Relaxed surfaces of Hf2Ta2SiHg (F222)

Miller indices refer to the conventional cell with roughly a = 9.2 Å, b = 9.2 Å, c = 5.2 Å. A slab's termination, or an adsorbate's site, needn't be the most stable one. Unless it was free, the lattice is the bulk crystal's, which may come from another functional.

A (111) slab (8 Hf, 4 Hg, 4 Si and 8 Ta atoms), relaxed in r2SCAN with the first 10 atoms held:
24
Lattice="5.2703 0 0 -1.3085 5.1913 0 0 0 30.0923" pbc="T T F"
Hg 3.98 0.899 11.977
Ta 1.345 0.052 12.391
Ta 0.036 2.746 13.609
Si 2.671 1.898 14.023
Hf 2.762 4.681 14.408
Hf 1.272 0.113 15.685
Hg 1.363 2.897 16.069
Ta 3.998 2.049 16.483
Ta 2.689 4.743 17.702
Si 0.054 3.895 18.115
Hg 0.1 3.947 7.481
Hf 4.842 1.023 7.64
Ta 2.694 3.26 8.574
Ta 2.648 0.627 9.529
Si -1.246 5.067 9.984
Hf 0.08 2.66 10.182
Hf 2.548 3.29 11.589
Hf 1.414 1.491 18.506
Hf 3.892 2.142 19.766
Hg 4.002 4.929 20.218
Ta 1.376 4.051 20.526
Ta 1.42 1.635 21.652
Si 3.836 0.755 22.296
Hf 3.691 3.385 22.525

A (101) slab (10 Hf, 5 Hg, 5 Si and 10 Ta atoms), relaxed in r2SCAN:
30
Lattice="5.2703 0 0 0 9.3307 0 0 0 25.5284" pbc="T T F"
Hg 1.17 6.923 7.527
Hf 2.757 0.048 7.791
Si 1.317 2.335 8.069
Ta 3.797 3.237 8.421
Ta 3.844 6.1 8.507
Hf 0.095 9.241 8.997
Hf 1.35 4.749 9.477
Ta 2.756 1.447 10.43
Ta 2.71 7.887 10.373
Hg 0.146 2.36 10.495
Si 0.102 6.981 10.53
Hf 3.827 4.655 11.166
Hf 0.094 0.014 12.076
Si 3.98 2.341 12.764
Ta 1.345 3.328 12.764
Ta 1.345 6.03 12.764
Hg 3.98 6.995 12.764
Hf 2.595 0.014 13.452
Hf 4.133 4.655 14.362
Hg 2.543 2.36 15.034
Si 2.587 6.981 14.998
Ta 5.203 1.447 15.099
Ta 5.25 7.887 15.156
Hf 1.339 4.749 16.051
Hf 2.595 9.241 16.531
Ta 4.115 6.1 17.022
Ta 4.163 3.237 17.107
Si 1.372 2.335 17.46
Hf 5.203 0.048 17.738
Hg 1.52 6.923 18.002

A (010) slab (12 Hf, 6 Hg, 6 Si and 12 Ta atoms), relaxed in r2SCAN:
36
Lattice="5.2522 0 0 0 9.1388 0 0 0 28.996" pbc="T T F"
Hg 3.939 2.285 7.605
Hf 2.08 0.229 8.125
Hf 0.546 4.34 8.125
Hg 1.313 6.854 9.233
Ta 4.898 0.262 9.468
Ta 2.98 4.307 9.468
Si 1.313 2.285 9.871
Si 3.939 6.854 9.879
Ta 2.587 0.032 10.905
Ta 0.039 4.537 10.905
Hf 2.558 6.016 12.111
Hf 0.068 7.692 12.111
Hf 5.22 1.49 12.15
Hf 2.659 3.079 12.15
Ta 2.618 0.006 13.593
Ta 0.008 4.563 13.593
Hg 1.313 2.285 14.536
Si 3.939 2.285 14.518
Si 1.313 6.854 14.478
Hg 3.939 6.854 14.46
Ta 2.634 4.576 15.403
Ta 5.244 9.132 15.403
Hf 0.033 6.06 16.846
Hf 2.594 7.648 16.846
Hf 2.694 1.446 16.886
Hf 5.184 3.123 16.886
Ta 2.665 4.601 18.091
Ta 5.213 9.107 18.091
Si 1.313 2.285 19.117
Si 3.939 6.854 19.125
Ta 0.354 4.832 19.528
Ta 2.272 8.877 19.528
Hg 3.939 2.285 19.763
Hf 3.173 4.799 20.872
Hf 4.706 8.91 20.872
Hg 1.313 6.854 21.391

A (011) slab (10 Hf, 5 Hg, 5 Si and 10 Ta atoms), relaxed in r2SCAN:
30
Lattice="5.3537 0 0 0 9.1388 0 0 0 25.5171" pbc="T T F"
Hg 0.149 6.822 7.64
Ta 1.551 0.111 7.967
Si 0.097 2.261 8.123
Hf 2.696 2.962 8.186
Hf 2.857 6.043 8.325
Ta 4.137 9.084 9.005
Ta 0.331 4.613 9.623
Hf 1.489 7.678 10.402
Hf 1.5 1.433 10.519
Hg 4.196 2.342 10.475
Si 4.211 6.844 10.484
Ta 2.646 4.587 11.067
Ta 4.314 0.025 12.098
Si 2.878 2.334 12.759
Hf 0.201 3.184 12.759
Hf 0.201 6.005 12.759
Hg 2.878 6.836 12.759
Ta 1.442 0.025 13.419
Ta 3.11 4.587 14.45
Hf 4.256 1.433 14.998
Hg 1.559 2.342 15.042
Si 1.545 6.844 15.033
Hf 4.267 7.678 15.115
Ta 0.071 4.613 15.894
Ta 1.619 9.084 16.512
Hf 2.899 6.043 17.192
Hf 3.06 2.962 17.331
Si 0.305 2.261 17.394
Ta 4.205 0.111 17.55
Hg 0.254 6.822 17.878

A (311) slab (10 Hf, 5 Hg, 5 Si and 10 Ta atoms), relaxed in r2SCAN with the first 8 atoms held:
30
Lattice="5.3537 0 0 -1.4892 8.2469 0 0 0 26.4116" pbc="T T F"
Hg 2.677 3.798 11.304
Si 1.389 1.893 12.572
Ta 4.143 5.631 12.828
Hf 1.288 7.759 13.125
Hf 4.066 2.368 13.287
Ta 1.211 4.496 13.583
Hg -1.389 8.234 13.84
Si 2.677 6.329 15.108
Si 2.935 1.492 7.669
Ta 0.064 4.857 8.125
Hf 2.671 6.994 8.074
Hf 0.139 1.849 8.18
Hg -0.001 7.661 8.324
Ta 2.671 3.916 8.552
Si 3.965 5.748 10.137
Ta 2.848 1.138 10.377
Hf 0.003 3.334 10.642
Hf 1.252 6.218 10.667
Ta 0.013 0.088 10.925
Ta 1.587 1.822 15.386
Hf 4.07 3.947 15.674
Hf -0.011 6.784 15.818
Ta 4.04 0.682 16.226
Hg 1.408 4.404 16.408
Si 0.104 2.496 17.65
Ta 2.895 6.407 17.727
Hf 1.265 0.119 18.206
Hf 2.881 2.887 18.31
Ta -0.275 5.216 18.437
Hg 3.8 0.32 19.569

A (131) slab (10 Hf, 5 Hg, 5 Si and 10 Ta atoms), relaxed in r2SCAN with the first 10 atoms held:
30
Lattice="5.2703 0 0 1.3447 8.2717 0 0 0 26.5575" pbc="T T F"
Hf 2.581 6.227 11.111
Si 5.288 2.445 11.352
Hg 3.98 4.325 12.637
Hf 1.417 0.542 12.878
Ta 5.306 6.737 13.142
Ta 1.345 3.793 13.415
Hf 3.89 1.716 13.679
Si 2.671 6.205 13.921
Hg 1.363 8.085 15.205
Hf 4.07 4.303 15.446
Hg 5.309 4.877 6.962
Hf 2.794 1.379 7.818
Ta 6.448 7.285 8.35
Ta 2.571 4.546 8.475
Hf 5.259 2.546 8.596
Si 3.911 6.913 8.673
Hg 1.368 0.561 10.067
Hf 5.353 5.081 10.219
Ta 2.671 2.956 10.582
Ta 5.34 8.265 10.803
Ta 1.34 2.275 15.785
Ta 4.003 7.56 15.919
Hf 1.304 5.443 16.206
Si 3.938 1.691 16.426
Hf 1.348 8.037 17.995
Hg 2.722 3.649 18.138
Ta 4.076 6.063 18.121
Ta 5.356 3.023 18.208
Hf 2.601 0.836 18.615
Si 1.177 5.546 18.974

A (001) slab (20 Hf, 10 Hg, 10 Si and 20 Ta atoms), relaxed in r2SCAN:
60
Lattice="9.1388 0 0 0 9.3307 0 0 0 28.1304" pbc="T T F"
Hg 2.285 2.333 7.023
Si 2.285 6.998 7.685
Hf 3.016 0.103 8.837
Hf 1.553 4.562 8.837
Hf 7.661 4.887 8.805
Hf 6.047 9.109 8.805
Ta 0.193 1.351 9.027
Ta 4.376 3.314 9.027
Ta 4.637 6.07 9.003
Ta 9.071 7.926 9.003
Hg 6.854 2.333 9.667
Si 6.854 6.998 10.133
Si 2.285 2.333 10.212
Hg 2.285 6.998 10.177
Hf 7.655 0.054 11.374
Ta 4.611 1.455 11.359
Ta 9.097 3.21 11.359
Hf 6.053 4.611 11.374
Ta 9.108 6.059 11.367
Ta 4.6 7.937 11.367
Hf 3.169 4.671 11.468
Hf 1.401 9.326 11.468
Si 6.854 2.333 12.714
Hg 2.285 2.333 12.761
Si 2.285 6.998 12.761
Hg 6.854 6.998 12.753
Hf 3.155 0 14.065
Hf 6.008 0 14.065
Ta 9.137 1.374 14.061
Ta 4.571 3.292 14.061
Hf 1.414 4.665 14.065
Hf 7.701 4.665 14.065
Ta 4.571 6.039 14.069
Ta 9.137 7.957 14.069
Si 2.285 2.333 15.37
Hg 6.854 2.333 15.378
Hg 2.285 6.998 15.369
Si 6.854 6.998 15.416
Hf 1.401 0.005 16.662
Hf 3.169 4.66 16.662
Ta 4.6 1.394 16.764
Ta 9.108 3.272 16.764
Hf 6.053 4.72 16.757
Ta 9.097 6.121 16.771
Ta 4.611 7.875 16.771
Hf 7.655 9.276 16.757
Si 2.285 6.998 17.918
Hg 2.285 2.333 17.953
Si 6.854 2.333 17.997
Hg 6.854 6.998 18.464
Ta 9.071 1.405 19.128
Ta 4.637 3.261 19.128
Ta 4.376 6.017 19.103
Ta 0.193 7.979 19.103
Hf 6.047 0.221 19.326
Hf 7.661 4.444 19.326
Hf 1.553 4.769 19.294
Hf 3.016 9.227 19.294
Si 2.285 2.333 20.445
Hg 2.285 6.998 21.108

A (100) slab (24 Hf, 12 Hg, 12 Si and 24 Ta atoms), relaxed in r2SCAN:
72
Lattice="9.3307 0 0 0 10.5043 0 0 0 28.7082" pbc="T T F"
Hg 1.493 9.334 7.48
Hg 2.824 1.696 7.75
Hf 1.002 5.316 8.192
Hf 4.032 7.068 8.216
Hf 8.191 10.422 8.193
Hf 5.321 3.139 8.399
Si 7.772 5.062 8.454
Si 5.8 8.933 8.479
Ta 3.517 10.084 9.632
Ta 7.994 7.723 9.708
Ta 7.955 2.592 9.849
Ta 1.505 7.805 9.783
Ta 6.105 0.518 9.898
Ta 1.36 2.853 9.86
Ta 3.198 5.011 9.906
Ta 5.893 5.389 10.036
Hf 0.017 10.498 10.95
Hf 0.011 5.281 11.047
Hf 4.707 7.874 11.046
Hf 4.707 2.692 11.222
Hg 2.392 1.22 11.829
Hg 7.036 9.224 11.939
Si 2.385 9.161 12.003
Hg 7.079 3.987 12.126
Hg 2.375 6.552 12.083
Si 7.038 6.638 12.122
Si 7.075 1.353 12.19
Si 2.343 3.93 12.162
Hf 0.088 2.602 12.825
Hf 0.04 7.923 12.866
Hf 4.704 10.493 12.882
Hf 4.706 5.272 12.966
Ta 3.293 2.529 14.253
Ta 6.044 2.641 14.328
Ta 1.378 5.255 14.321
Ta 3.318 7.924 14.323
Ta 1.498 10.446 14.273
Ta 7.983 10.475 14.326
Ta 7.958 5.367 14.396
Ta 6.164 7.954 14.376
Hf 0.04 2.624 15.682
Hf 4.754 5.294 15.823
Hf 0.039 7.907 15.766
Hf 4.706 10.477 15.783
Si 2.373 1.258 16.527
Hg 2.414 3.908 16.522
Si 7.008 3.966 16.486
Si 2.41 6.543 16.458
Hg 7.04 1.344 16.565
Si 7.05 9.239 16.646
Hg 2.37 9.176 16.709
Hg 7.057 6.676 16.82
Hf 0.042 5.204 17.426
Hf 0.041 0.022 17.602
Hf 4.677 2.615 17.601
Hf 4.682 7.902 17.699
Ta 1.228 2.507 18.612
Ta 7.863 2.884 18.742
Ta 6.025 5.042 18.788
Ta 3.289 5.303 18.8
Ta 1.439 7.378 18.75
Ta 6.171 0.092 18.865
Ta 3.329 0.173 18.94
Ta 8.183 8.317 19.017
Si 3.106 2.834 20.194
Hf 0.654 4.757 20.249
Si 1.135 9.467 20.17
Hf 8.698 0.828 20.432
Hf 5.667 2.58 20.456
Hf 3.526 7.977 20.455
Hg 7.487 6.201 20.899
Hg 6.158 9.067 21.168
